Relaxed surfaces of GdO (Fm-3m)

Miller indices refer to the conventional cell with roughly a = 4.9 Å. A slab's termination, or an adsorbate's site, needn't be the most stable one. Unless it was free, the lattice is the bulk crystal's, which may come from another functional.

A (100) slab (10 Gd and 10 O atoms), relaxed in r2SCAN:
20
Lattice="3.4349 0 0 0 6.9146 0 0 0 25.1268" pbc="T T F"
Gd 0 0.009 7.738
O 1.717 1.743 7.669
Gd 0 3.466 7.738
O 1.717 5.2 7.669
Gd 1.717 1.7 10.108
O 0 3.431 10.127
Gd 1.717 5.157 10.108
O 0 6.888 10.127
O 1.717 1.684 12.563
Gd 0 3.413 12.563
O 1.717 5.141 12.563
Gd 0 6.87 12.563
Gd 1.717 1.669 15.019
O 0 3.395 15
Gd 1.717 5.126 15.019
O 0 6.852 15
Gd 0 3.359 17.388
Gd 0 6.817 17.388
O 1.717 1.626 17.458
O 1.717 5.083 17.458

A (311) slab (16 Gd and 16 O atoms), relaxed in r2SCAN:
32
Lattice="3.4349 0 0 0 11.5002 0 0 0 27.1007" pbc="T T F"
O 0 9.764 8.038
Gd 1.717 11.041 8.315
Gd 0 5.404 8.418
O 1.717 6.942 9.151
O 0 0.989 9.314
Gd 1.717 2.645 9.762
Gd 0 8.415 9.861
O 1.717 10.085 10.471
O 0 4.133 10.649
Gd 1.717 5.765 11.258
Gd 0 0.006 11.441
O 1.717 1.665 11.989
O 0 7.254 12.146
Gd 1.717 8.909 12.758
Gd 0 3.137 12.851
O 1.717 4.764 13.442
O 0 10.385 13.664
Gd 1.717 0.512 14.254
Gd 0 6.24 14.347
O 1.717 7.895 14.959
O 0 1.984 15.116
Gd 1.717 3.643 15.664
Gd 0 9.384 15.847
O 1.717 11.017 16.455
O 0 5.064 16.634
Gd 1.717 6.734 17.244
Gd 0 1.004 17.343
O 1.717 2.66 17.791
O 0 8.207 17.954
Gd 1.717 9.745 18.687
Gd 0 4.108 18.791
O 1.717 5.384 19.067

A (111) slab (6 Gd and 6 O atoms, net moment 1.9 μB), relaxed in r2SCAN with the first 4 atoms held:
12
Lattice="3.4349 0 0 -1.7175 2.9747 0 0 0 30.9558" pbc="T T F"
O 0 0 13.354
Gd 0 1.983 14.77
O 1.717 0.992 16.186
Gd 0 0 17.602
O 1.717 0.992 8.12
Gd 0 0 8.954
O 0 1.983 10.524
Gd 1.717 0.992 11.998
O 0 1.983 19.021
Gd 1.717 0.992 20.429
O 0 0 21.814
Gd 0 1.983 23.29

A (331) slab (20 Gd and 20 O atoms), relaxed in r2SCAN:
40
Lattice="3.4349 0 0 0 15.0547 0 0 0 26.5717" pbc="T T F"
O 0 1.996 8.077
Gd 0 14.851 8.092
Gd 1.717 7.305 8.249
O 1.717 5.106 9.025
Gd 1.717 2.812 9.135
O 0 12.755 9.12
Gd 0 10.362 9.286
O 1.717 0.349 9.899
O 0 7.948 9.869
Gd 0 5.613 10.494
Gd 1.717 13.099 10.563
O 0 3.176 10.935
O 1.717 10.764 11.035
Gd 1.717 8.369 11.536
Gd 0 0.804 11.639
O 1.717 5.95 12.183
O 0 13.46 12.211
Gd 1.717 3.559 12.709
Gd 0 11.093 12.746
O 1.717 1.238 13.287
O 0 8.762 13.285
Gd 0 6.434 13.828
Gd 1.717 13.971 13.865
O 0 4.067 14.364
O 1.717 11.583 14.39
Gd 0 1.671 14.935
Gd 1.717 9.163 15.032
O 1.717 6.769 15.539
O 0 14.353 15.637
Gd 1.717 4.431 16.01
Gd 0 11.914 16.081
O 1.717 2.126 16.673
O 0 9.574 16.702
Gd 0 7.165 17.29
Gd 1.717 14.717 17.438
O 0 4.775 17.455
O 1.717 12.424 17.55
Gd 1.717 10.224 18.321
O 0 0.478 18.495
Gd 0 2.678 18.481
